Relaxed surfaces of Sn7Te2Cl10 (P1)

Miller indices refer to the conventional cell with roughly a = 12.0 Å, b = 12.0 Å, c = 4.2 Å, alpha = 90.0°, beta = 90.0°, gamma = 120.0°. A slab's termination, or an adsorbate's site, needn't be the most stable one. Unless it was free, the lattice is the bulk crystal's, which may come from another functional.

A (010) slab (10 Cl, 7 Sn and 2 Te atoms), relaxed in r2SCAN+rVV10 with the first 9 atoms held:
19
Lattice="4.3171 0 0 -0.0799 11.8934 0 0 0 26.0569" pbc="T T F"
Cl 3.13 10.669 10.9
Sn 2.897 3.348 10.988
Te 0.933 7.901 12.296
Sn 1.028 10.767 13.15
Cl 1.109 4.375 13.379
Cl 3.222 1.609 13.672
Sn 3.029 7.187 14.361
Te 3.163 9.972 15.112
Sn 1.306 2.614 15.181
Cl 3.156 6.506 7.127
Sn 1.353 4.719 7.315
Cl 3.116 2.963 8.309
Cl 1.057 5.36 9.771
Sn 3.079 8.274 10.239
Cl 0.957 1.714 10.791
Cl 3.221 4.183 16.361
Cl 1.059 6.965 16.492
Sn 2.764 5.884 18.267
Cl 0.983 4.414 19.197
